Relaxed structures from a DFT study of these cases:
- Ni on Ti's site in Al3Ti (I4/mmm)
- Ni on Al's site in Al3Ti (I4/mmm)

They can include metastable forms and reference structures, such as a clean host or a free molecule. Learned potentials proposed many of the starting structures, and made any amorphous part.

A periodic cell (Al192NiTi63), relaxed in r2SCAN:
256
Lattice="0 0 17.1116 0 15.3065 8.5558 -15.3065 0 8.5558" pbc="T T T"
Ni 0 0 0
Al -1.935 0 2.137
Al 0 1.935 2.137
Al -7.653 0 4.278
Al -3.83 0 4.278
Al 0 0 4.262
Ti -1.904 1.904 4.253
Al -3.822 3.822 4.273
Al 0 3.83 4.278
Al 0 7.653 4.278
Al -9.563 0 6.419
Al -5.738 0 6.415
Al -1.911 0 6.409
Al -7.652 1.914 6.417
Al -3.823 1.911 6.412
Al 0 1.911 6.409
Al -5.737 3.826 6.414
Al -1.911 3.823 6.412
Al -3.826 5.737 6.414
Al 0 5.738 6.415
Al -1.914 7.652 6.417
Al 0 9.563 6.419
Ti -11.453 0 8.556
Ti -7.646 0 8.556
Ti -3.824 0 8.556
Ti 0 0 8.556
Al -13.456 1.851 8.556
Al -9.562 1.916 8.556
Al -5.736 1.913 8.556
Al -1.91 1.91 8.556
Ti -11.495 3.812 8.556
Ti -7.65 3.826 8.556
Ti -3.822 3.822 8.556
Ti 0 3.824 8.556
Al -9.569 5.738 8.556
Al -5.738 5.738 8.556
Al -1.913 5.736 8.556
Ti 0 7.646 8.556
Ti -7.653 7.653 8.556
Ti -3.826 7.65 8.556
Al -5.738 9.569 8.556
Al -1.916 9.562 8.556
Ti -3.812 11.495 8.556
Ti 0 11.453 8.556
Al -1.851 13.456 8.556
Al -13.372 0 10.693
Al -9.563 0 10.692
Al -5.738 0 10.696
Al -1.911 0 10.703
Al -11.48 1.914 10.68
Al -7.652 1.914 10.694
Al -3.823 1.911 10.7
Al 0 1.911 10.703
Al -13.392 3.826 10.68
Al -9.564 3.828 10.691
Al -5.737 3.826 10.698
Al -1.911 3.823 10.7
Al -11.479 5.742 10.691
Al -7.653 5.739 10.694
Al -3.826 5.737 10.698
Al 0 5.738 10.696
Al -9.568 7.654 10.694
Al -5.739 7.653 10.694
Al -1.914 7.652 10.694
Al -7.654 9.568 10.694
Al -3.828 9.564 10.691
Al 0 9.563 10.692
Al -5.742 11.479 10.691
Al -1.914 11.48 10.68
Al -3.826 13.392 10.68
Al 0 13.372 10.693
Al -11.476 0 12.833
Al -7.653 0 12.834
Al -3.83 0 12.834
Al 0 0 12.85
Ti -13.403 1.904 12.809
Ti -9.565 1.914 12.832
Ti -5.741 1.914 12.836
Al -11.485 3.822 12.829
Al -7.653 3.827 12.834
Al -3.822 3.822 12.839
Al 0 3.83 12.834
Ti -13.393 5.741 12.832
Ti -9.568 5.738 12.832
Ti -5.738 5.738 12.835
Ti -1.914 5.741 12.836
Al -11.479 7.653 12.834
Al -7.653 7.653 12.834
Al -3.827 7.653 12.834
Al 0 7.653 12.834
Ti -13.393 9.565 12.836
Ti -9.568 9.568 12.835
Ti -5.738 9.568 12.832
Ti -1.914 9.565 12.832
Al -11.485 11.485 12.839
Al -7.653 11.479 12.834
Al -3.822 11.485 12.829
Al 0 11.476 12.833
Ti -9.565 13.393 12.836
Ti -5.741 13.393 12.832
Ti -1.904 13.403 12.809
Ti -1.904 1.904 12.858
Al -13.396 0 14.965
Al -9.568 0 14.971
Al -5.743 0 14.975
Al -1.935 0 14.975
Al -11.483 1.911 14.968
Al -7.655 1.914 14.973
Al -3.826 1.914 14.988
Al 0 1.935 14.975
Al -13.396 3.823 14.968
Al -9.569 3.826 14.97
Al -5.742 3.828 14.976
Al -1.914 3.826 14.988
Al -11.481 5.737 14.97
Al -7.654 5.739 14.973
Al -3.828 5.742 14.976
Al 0 5.743 14.975
Al -13.393 7.652 14.973
Al -9.568 7.653 14.973
Al -5.739 7.654 14.973
Al -1.914 7.655 14.973
Al -11.479 9.564 14.976
Al -7.653 9.568 14.973
Al -3.826 9.569 14.97
Al 0 9.568 14.971
Al -13.392 11.48 14.988
Al -9.564 11.479 14.976
Al -5.737 11.481 14.97
Al -1.911 11.483 14.968
Al -11.48 13.392 14.988
Al -7.652 13.393 14.973
Al -3.823 13.396 14.968
Al 0 13.396 14.965
Ti -11.482 0 17.112
Ti -7.661 0 17.112
Ti -3.853 0 17.112
Al -13.396 1.91 17.112
Al -9.571 1.913 17.112
Al -5.744 1.916 17.112
Al -1.851 1.851 17.112
Ti -11.484 3.822 17.112
Ti -7.656 3.826 17.112
Ti -3.812 3.812 17.112
Ti 0 3.853 17.112
Al -13.393 5.736 17.112
Al -9.569 5.738 17.112
Al -5.738 5.738 17.112
Al -1.916 5.744 17.112
Ti -11.48 7.65 17.112
Ti -7.653 7.653 17.112
Ti -3.826 7.656 17.112
Ti 0 7.661 17.112
Al -13.391 9.562 17.112
Al -9.569 9.569 17.112
Al -5.738 9.569 17.112
Al -1.913 9.571 17.112
Ti -11.495 11.495 17.112
Ti -7.65 11.48 17.112
Ti -3.822 11.484 17.112
Ti 0 11.482 17.112
Al -9.562 13.391 17.112
Al -5.736 13.393 17.112
Al -1.91 13.396 17.112
Al -13.456 13.456 17.112
Al -5.743 0 19.248
Al -3.826 1.914 19.235
Al -5.742 3.828 19.247
Al -1.914 3.826 19.235
Al -7.654 5.739 19.25
Al -3.828 5.742 19.247
Al 0 5.743 19.248
Al -9.568 7.653 19.25
Al -5.739 7.654 19.25
Al -11.479 9.564 19.247
Al -7.653 9.568 19.25
Al -13.392 11.48 19.235
Al -9.564 11.479 19.247
Al -11.48 13.392 19.235
Al -13.396 0 19.259
Al -9.568 0 19.252
Al -11.483 1.911 19.256
Al -7.655 1.914 19.25
Al -13.396 3.823 19.256
Al -9.569 3.826 19.253
Al -11.481 5.737 19.253
Al -13.393 7.652 19.25
Al -1.914 7.655 19.25
Al -3.826 9.569 19.253
Al 0 9.568 19.252
Al -5.737 11.481 19.253
Al -1.911 11.483 19.256
Al -7.652 13.393 19.25
Al -3.823 13.396 19.256
Al 0 13.396 19.259
Al -11.476 0 21.39
Ti -13.403 1.904 21.414
Ti -9.565 1.914 21.391
Ti -5.741 1.914 21.388
Al -11.485 3.822 21.395
Al -7.653 3.827 21.39
Ti -13.393 5.741 21.391
Ti -9.568 5.738 21.391
Ti -5.738 5.738 21.388
Ti -1.914 5.741 21.388
Al -11.479 7.653 21.39
Al -7.653 7.653 21.39
Al -3.827 7.653 21.39
Ti -13.393 9.565 21.388
Ti -9.568 9.568 21.388
Ti -5.738 9.568 21.391
Ti -1.914 9.565 21.391
Al -11.485 11.485 21.384
Al -7.653 11.479 21.39
Al -3.822 11.485 21.395
Al 0 11.476 21.39
Ti -13.403 13.403 21.365
Ti -9.565 13.393 21.388
Ti -5.741 13.393 21.391
Ti -1.904 13.403 21.414
Al -13.372 0 23.531
Al -11.48 1.914 23.544
Al -13.392 3.826 23.544
Al -9.564 3.828 23.532
Al -11.479 5.742 23.532
Al -7.653 5.739 23.529
Al -13.393 7.655 23.529
Al -9.568 7.654 23.529
Al -5.739 7.653 23.529
Al -11.481 9.569 23.526
Al -7.654 9.568 23.529
Al -3.828 9.564 23.532
Al -13.396 11.483 23.523
Al -9.569 11.481 23.526
Al -5.742 11.479 23.532
Al -1.914 11.48 23.544
Al -11.483 13.396 23.523
Al -7.655 13.393 23.529
Al -3.826 13.392 23.544
Al 0 13.372 23.531
Al -13.391 5.744 25.667
Ti -11.48 7.656 25.667
Al -13.393 9.571 25.667
Al -9.569 9.569 25.667
Ti -11.484 11.484 25.667
Ti -7.656 11.48 25.667
Al -13.396 13.396 25.667
Al -9.571 13.393 25.667
Al -5.744 13.391 25.667
Al -13.393 7.655 27.806
Al -11.481 9.569 27.809
Al -13.396 11.483 27.811
Al -9.569 11.481 27.809
Al -11.483 13.396 27.811
Al -7.655 13.393 27.806
Ti -13.403 13.403 29.97

A periodic cell (Al191NiTi64, net moment 1.4 μB), relaxed in r2SCAN:
256
Lattice="0 0 17.1116 0 15.3065 8.5558 -15.3065 0 8.5558" pbc="T T T"
Al -0.007 1.91 2.132
Al -7.652 -0.001 4.276
Ti -5.735 1.908 4.274
Ti -1.913 1.912 4.274
Al -3.826 3.826 4.276
Al -0.001 3.826 4.276
Ti -1.913 5.74 4.278
Al -0.001 7.654 4.28
Al -9.566 0 6.417
Al -5.737 -0.001 6.413
Al -7.651 1.912 6.417
Al -3.825 1.911 6.413
Al -0.001 1.911 6.413
Al -5.739 3.825 6.417
Al -1.913 3.825 6.417
Al -3.827 5.739 6.417
Al 0 5.739 6.417
Al -1.913 7.652 6.418
Al -0.007 9.57 6.424
Ti -15.296 0.011 8.556
Ti -11.479 0.001 8.556
Ti -7.652 0 8.556
Ti -3.825 -0.001 8.556
Ti -0.001 -0.001 8.556
Al -13.387 1.919 8.556
Al -9.565 1.914 8.556
Al -5.739 1.912 8.556
Al -1.913 1.911 8.556
Ti -11.478 3.828 8.556
Ti -7.653 3.826 8.556
Ti -3.826 3.825 8.556
Ti 0 3.825 8.556
Al -9.567 5.74 8.556
Al -5.74 5.739 8.556
Al -1.913 5.738 8.556
Ti -7.655 7.652 8.556
Ti -3.827 7.652 8.556
Ti 0.001 7.652 8.556
Al -5.746 9.561 8.556
Al -1.913 9.569 8.556
Ti -3.838 11.469 8.556
Ni -1.913 13.393 8.556
Al -1.913 11.509 10.631
Al -3.798 13.393 10.631
Al -0.029 13.393 10.631
Al -1.913 15.278 10.631
Al -9.566 0 10.695
Al -5.737 -0.001 10.698
Al -11.48 1.913 10.696
Al -7.651 1.912 10.695
Al -3.825 1.911 10.698
Al -0.001 1.911 10.698
Al -13.394 3.826 10.696
Al -9.566 3.826 10.696
Al -5.739 3.825 10.695
Al -1.913 3.825 10.694
Al -11.481 5.74 10.696
Al -7.652 5.74 10.696
Al -3.827 5.739 10.695
Al 0 5.739 10.695
Al -9.567 7.654 10.696
Al -5.739 7.654 10.696
Al -1.913 7.652 10.694
Al -7.653 9.567 10.696
Al -3.82 9.57 10.688
Al -0.007 9.57 10.688
Al -5.737 11.487 10.688
Al -11.481 -0.001 12.832
Al -7.652 -0.001 12.836
Ti -13.398 1.908 12.83
Ti -9.567 1.913 12.834
Ti -5.735 1.908 12.837
Ti -1.913 1.912 12.838
Al -11.481 3.825 12.834
Al -7.652 3.825 12.834
Al -3.826 3.826 12.836
Al -0.001 3.826 12.836
Ti -13.393 5.74 12.834
Ti -9.567 5.74 12.834
Ti -5.74 5.74 12.834
Ti -1.913 5.74 12.834
Al -11.481 7.655 12.834
Al -7.652 7.655 12.834
Al -3.826 7.654 12.832
Al -0.001 7.654 12.832
Ti -9.567 9.567 12.834
Ti -5.735 9.571 12.83
Ti -1.913 9.568 12.829
Al -11.481 11.481 12.836
Al -7.652 11.481 12.832
Al -3.82 11.487 12.804
Al -0.007 11.487 12.804
Ti -9.567 13.393 12.834
Ti -5.738 13.393 12.829
Ti -1.913 13.393 12.824
Al -3.82 15.299 12.804
Al -0.007 15.299 12.804
Al -13.396 -0.001 14.969
Al -9.567 0 14.973
Al -11.482 1.912 14.972
Al -7.653 1.913 14.972
Al -3.82 1.91 14.98
Al -0.007 1.91 14.98
Al -13.394 3.825 14.972
Al -9.567 3.826 14.971
Al -5.739 3.826 14.972
Al -1.913 3.828 14.974
Al -11.481 5.74 14.971
Al -7.652 5.74 14.971
Al -3.827 5.741 14.973
Al 0 5.741 14.973
Al -13.394 7.654 14.972
Al -9.566 7.654 14.971
Al -5.739 7.655 14.972
Al -1.913 7.655 14.973
Al -11.48 9.567 14.972
Al -7.651 9.568 14.972
Al -3.825 9.569 14.969
Al -0.001 9.569 14.969
Al -13.396 11.487 14.98
Al -9.566 11.48 14.973
Al -5.737 11.481 14.969
Al -1.913 11.482 14.966
Al -11.479 13.393 14.974
Al -7.652 13.393 14.973
Al -3.824 13.393 14.966
Al -0.002 13.393 14.966
Al -1.913 15.304 14.966
Ti -11.481 0 17.112
Ti -7.654 0.001 17.112
Ti -3.838 0.011 17.112
Al -13.394 1.912 17.112
Al -9.568 1.914 17.112
Al -5.746 1.919 17.112
Al -1.913 1.911 17.112
Ti -11.48 3.826 17.112
Ti -7.655 3.828 17.112
Ti -3.827 3.828 17.112
Ti 0.001 3.828 17.112
Al -13.393 5.739 17.112
Al -9.567 5.74 17.112
Al -5.74 5.741 17.112
Al -1.913 5.742 17.112
Ti -11.478 7.652 17.112
Ti -7.653 7.654 17.112
Ti -3.826 7.655 17.112
Ti 0 7.655 17.112
Al -13.387 9.561 17.112
Al -9.565 9.566 17.112
Al -5.739 9.568 17.112
Al -1.913 9.569 17.112
Ti -15.296 11.469 17.112
Ti -11.479 11.479 17.112
Ti -7.652 11.48 17.112
Ti -3.825 11.481 17.112
Ti -0.001 11.481 17.112
Al -13.395 13.393 17.112
Al -9.565 13.393 17.112
Al -5.738 13.393 17.112
Al -1.913 13.393 17.112
Al -3.82 1.91 19.244
Al -1.913 3.828 19.249
Al -13.396 11.487 19.244
Al -11.479 13.393 19.249
Al -13.396 15.3 19.244
Al -13.396 -0.001 19.254
Al -9.567 0 19.251
Al -11.482 1.912 19.251
Al -7.653 1.913 19.251
Al -13.394 3.825 19.251
Al -9.567 3.826 19.252
Al -5.739 3.826 19.251
Al -11.481 5.74 19.252
Al -7.652 5.74 19.252
Al -3.827 5.741 19.251
Al 0 5.741 19.251
Al -13.394 7.654 19.251
Al -9.566 7.654 19.252
Al -5.739 7.655 19.251
Al -1.913 7.655 19.25
Al -11.48 9.567 19.251
Al -7.651 9.568 19.251
Al -3.825 9.569 19.254
Al -0.001 9.569 19.254
Al -9.566 11.48 19.251
Al -5.737 11.481 19.254
Al -1.913 11.482 19.257
Al -7.652 13.393 19.25
Al -3.824 13.393 19.257
Al -0.002 13.393 19.257
Al -1.913 15.304 19.257
Al -11.481 -0.001 21.392
Ti -13.398 1.908 21.393
Ti -9.567 1.913 21.39
Al -11.481 3.825 21.39
Al -7.652 3.825 21.389
Ti -13.393 5.74 21.39
Ti -9.567 5.74 21.39
Ti -5.74 5.74 21.39
Al -11.481 7.655 21.389
Al -7.652 7.655 21.39
Al -3.826 7.654 21.392
Ti -13.398 9.571 21.386
Ti -9.567 9.567 21.39
Ti -5.735 9.571 21.393
Ti -1.913 9.568 21.394
Al -11.481 11.481 21.388
Al -7.652 11.481 21.392
Al -3.82 11.487 21.419
Al -0.007 11.487 21.419
Ti -13.395 13.393 21.385
Ti -9.567 13.393 21.39
Ti -5.738 13.393 21.394
Ti -1.913 13.393 21.399
Al -3.82 15.299 21.419
Al -0.007 15.299 21.419
Al -11.48 1.913 23.528
Al -13.394 3.826 23.528
Al -9.566 3.826 23.527
Al -11.481 5.74 23.527
Al -7.652 5.74 23.527
Al -13.394 7.655 23.528
Al -9.567 7.654 23.527
Al -5.739 7.654 23.528
Al -11.482 9.568 23.528
Al -7.653 9.567 23.528
Al -3.82 9.57 23.535
Al -13.396 11.481 23.525
Al -9.567 11.48 23.529
Al -5.737 11.487 23.535
Al -11.481 13.393 23.529
Al -7.654 13.393 23.53
Al -5.737 15.3 23.535
Al -1.913 11.509 23.592
Al -3.798 13.393 23.592
Al -0.029 13.393 23.592
Al -1.913 15.278 23.592
Al -13.393 5.741 25.667
Ti -11.48 7.654 25.667
Al -13.394 9.568 25.667
Al -9.568 9.566 25.667
Ti -11.481 11.48 25.667
Ti -7.654 11.479 25.667
Al -13.395 13.393 25.667
Al -9.568 13.393 25.667
Al -5.738 13.393 25.667
Al -13.394 7.655 27.807
Al -11.482 9.568 27.807
Al -13.396 11.481 27.81
Al -9.567 11.48 27.806
Al -11.481 13.393 27.806
Al -7.654 13.393 27.805
Al -5.737 15.3 27.8
Ti -13.398 9.571 29.949
Ti -13.395 13.393 29.95
Al -13.396 15.3 32.091

A periodic cell (Al191NiTi64), relaxed in r2SCAN:
256
Lattice="0 0 17.1116 0 15.3065 8.5558 -15.3065 0 8.5558" pbc="T T T"
Al -0.002 1.912 2.138
Al -7.652 0 4.276
Ti -5.739 1.912 4.277
Ti -1.913 1.912 4.278
Al -3.827 3.826 4.278
Al 0 3.826 4.278
Ti -1.913 5.738 4.278
Al -0.001 7.658 4.294
Al -9.566 0 6.416
Al -5.738 -0.002 6.417
Al -7.653 1.913 6.417
Al -3.826 1.912 6.417
Al -0.001 1.912 6.417
Al -5.74 3.826 6.417
Al -1.913 3.825 6.418
Al -3.829 5.737 6.42
Al -1.913 7.636 6.417
Al -0.071 9.637 6.417
Al -1.913 9.624 8.444
Ti -7.652 -0.001 8.556
Ti -3.825 -0.001 8.557
Ti -0.002 -0.001 8.557
Al -9.567 1.912 8.555
Al -5.74 1.912 8.557
Al -1.913 1.912 8.557
Ti -11.481 3.826 8.556
Ti -7.652 3.827 8.556
Ti -3.827 3.825 8.556
Ti 0 3.825 8.556
Al -9.566 5.741 8.555
Al -5.736 5.744 8.554
Al -1.913 5.739 8.558
Ti -7.65 7.656 8.555
Ti -3.817 7.661 8.553
Ti -0.01 7.661 8.553
Al -9.565 -0.001 10.695
Al -1.913 0.001 10.697
Al -11.482 1.912 10.694
Al -7.651 1.911 10.696
Al -3.828 1.912 10.697
Al 0.001 1.912 10.697
Al -13.394 3.825 10.694
Al -9.567 3.827 10.695
Al -5.739 3.828 10.694
Al -1.913 3.826 10.696
Al -11.482 5.742 10.696
Al -7.651 5.742 10.694
Al -3.824 5.742 10.694
Al -0.002 5.742 10.694
Al -9.568 7.654 10.695
Al -5.737 7.658 10.692
Al -1.913 7.663 10.682
Al -7.652 9.566 10.693
Al -3.816 9.568 10.682
Al -0.01 9.568 10.682
Al -5.741 11.48 10.692
Al -1.913 11.48 10.68
Al -3.816 13.392 10.682
Al -0.01 13.392 10.682
Al -1.913 15.297 10.682
Al -11.481 0 12.832
Ti -13.394 1.912 12.833
Ti -9.566 1.912 12.834
Ti -5.737 1.91 12.835
Ti -1.913 1.916 12.834
Al -11.481 3.827 12.834
Al -7.652 3.826 12.834
Al -3.827 3.827 12.834
Al 0 3.827 12.834
Ti -13.396 5.743 12.835
Ti -9.567 5.741 12.834
Ti -5.739 5.741 12.833
Ti -1.913 5.741 12.833
Al -11.484 7.657 12.836
Al -7.652 7.654 12.832
Al -3.825 7.655 12.829
Al -0.002 7.655 12.829
Ti -9.565 9.566 12.833
Ti -5.739 9.568 12.832
Ti -1.913 9.566 12.829
Al -7.652 11.48 12.832
Al -3.824 11.48 12.825
Al -0.003 11.48 12.825
Ti -9.565 13.393 12.833
Ti -5.739 13.391 12.832
Ti -1.913 13.393 12.829
Al -3.825 15.304 12.829
Al -0.002 15.304 12.829
Al -13.395 -0.002 14.973
Al -9.567 0 14.972
Al -1.913 0.017 14.973
Al -11.48 1.913 14.973
Al -7.645 1.905 14.973
Al -3.829 1.916 14.976
Al -13.393 3.826 14.973
Al -9.567 3.827 14.973
Al -5.74 3.827 14.973
Al -1.913 3.828 14.973
Al -15.304 5.737 14.976
Al -11.488 5.748 14.973
Al -7.653 5.74 14.973
Al -3.826 5.742 14.972
Al -0.001 5.742 14.972
Al -13.416 7.676 14.973
Al -9.566 7.653 14.972
Al -5.738 7.655 14.973
Al -1.913 7.655 14.973
Al -11.477 9.565 14.97
Al -7.652 9.567 14.973
Al -3.826 9.567 14.973
Al -0.001 9.567 14.973
Al -13.376 11.48 14.972
Al -9.565 11.48 14.972
Al -5.738 11.48 14.972
Al -1.913 11.48 14.973
Al -11.477 13.395 14.97
Al -7.652 13.392 14.973
Al -3.826 13.392 14.973
Al -0.001 13.392 14.973
Al -1.913 15.305 14.973
Ti -11.481 -0.001 17.112
Al -13.394 1.912 17.113
Al -9.566 1.912 17.111
Al -5.736 1.909 17.109
Al -1.913 1.914 17.114
Ti -11.481 3.827 17.111
Ti -7.652 3.826 17.111
Ti -3.827 3.828 17.112
Ti 0 3.828 17.112
Al -13.397 5.744 17.109
Al -9.567 5.741 17.111
Al -5.74 5.741 17.113
Al -1.913 5.741 17.113
Ti -11.483 7.656 17.11
Ti -7.652 7.654 17.112
Ti -3.825 7.654 17.113
Ti -0.002 7.654 17.113
Al -13.398 9.568 17.096
Al -9.566 9.566 17.111
Al -5.738 9.568 17.116
Al -1.913 9.569 17.12
Ti -15.292 11.48 17.106
Ti -11.478 11.48 17.112
Ti -7.652 11.48 17.112
Ti -3.827 11.48 17.116
Ti 0 11.48 17.116
Al -13.398 13.392 17.096
Al -9.566 13.394 17.111
Al -5.738 13.391 17.116
Al -1.913 13.39 17.12
Ti -11.483 15.303 17.11
Al -7.651 1.912 19.25
Al -3.824 1.912 19.25
Al -11.482 5.742 19.25
Al -13.396 7.658 19.248
Al -11.481 9.566 19.249
Al -13.392 11.48 19.248
Al -9.568 11.48 19.25
Al -11.481 13.394 19.249
Al -13.396 15.302 19.248
Al -9.568 -0.001 19.251
Al -11.482 1.911 19.252
Al -13.394 3.828 19.25
Al -9.567 3.827 19.251
Al -5.739 3.825 19.25
Al -1.913 3.828 19.251
Al -7.651 5.742 19.252
Al -3.828 5.741 19.252
Al 0.001 5.741 19.252
Al -9.565 7.654 19.251
Al -5.735 7.656 19.253
Al -1.913 7.652 19.253
Al -7.652 9.569 19.251
Al -3.825 9.577 19.263
Al -0.002 9.577 19.263
Al -5.73 11.48 19.263
Al -1.913 11.48 19.265
Al -7.652 13.391 19.251
Al -3.825 13.383 19.263
Al -0.002 13.383 19.263
Al -5.735 15.303 19.253
Ti -13.396 1.91 21.391
Ti -9.567 1.912 21.39
Al -11.481 3.826 21.39
Al -7.652 3.827 21.39
Ti -13.394 5.741 21.389
Ti -9.566 5.741 21.39
Ti -5.737 5.743 21.391
Al -11.481 7.654 21.388
Al -7.649 7.657 21.392
Al -3.825 7.658 21.405
Ti -13.394 9.568 21.388
Ti -9.568 9.566 21.389
Ti -5.733 9.576 21.392
Ti -1.913 9.552 21.395
Al -11.481 11.48 21.388
Al -7.654 11.48 21.387
Ti -13.394 13.391 21.388
Ti -9.568 13.393 21.389
Ti -5.733 13.384 21.392
Ti -1.913 13.408 21.395
Al -7.649 15.303 21.392
Al -3.825 15.302 21.405
Al -0.001 15.302 21.405
Al -3.77 11.48 21.502
Al -0.057 11.48 21.502
Al -15.304 1.916 23.532
Al -11.488 1.905 23.528
Al -13.393 3.827 23.529
Al -9.567 3.827 23.528
Al -11.48 5.74 23.528
Al -7.645 5.748 23.528
Al -13.395 7.655 23.528
Al -9.567 7.653 23.528
Al -5.717 7.676 23.528
Al -11.482 9.567 23.529
Al -7.656 9.565 23.525
Al -3.756 9.637 23.528
Al -13.395 11.48 23.528
Al -9.568 11.48 23.528
Al -5.757 11.48 23.528
Ni -1.913 11.48 23.528
Al -3.756 13.323 23.528
Al -0.071 13.323 23.528
Al -11.482 13.392 23.529
Al -7.656 13.395 23.525
Al -5.717 15.284 23.528
Al -1.913 13.336 25.555
Al -13.397 1.909 25.665
Al -13.394 5.741 25.669
Ti -11.481 7.654 25.668
Al -13.395 9.568 25.672
Al -9.567 9.566 25.667
Al -5.735 9.568 25.652
Ti -11.481 11.48 25.668
Ti -7.656 11.48 25.667
Ti -3.841 11.48 25.662
Al -13.395 13.391 25.672
Al -9.567 13.394 25.667
Al -5.735 13.392 25.652
Ti -7.65 15.303 25.666
Ti -3.817 15.299 25.665
Ti -0.01 15.299 25.665
Al -13.398 7.656 27.809
Al -11.481 9.569 27.807
Al -13.403 11.48 27.819
Al -9.566 11.48 27.805
Al -11.481 13.391 27.807
Al -7.652 13.394 27.804
Al -13.398 15.303 27.809
Al -5.737 15.302 27.804
Ti -13.4 9.576 29.948
Al -11.479 11.48 29.943
Ti -13.4 13.384 29.948
Al -11.484 15.303 29.948
Al -13.416 15.284 32.084
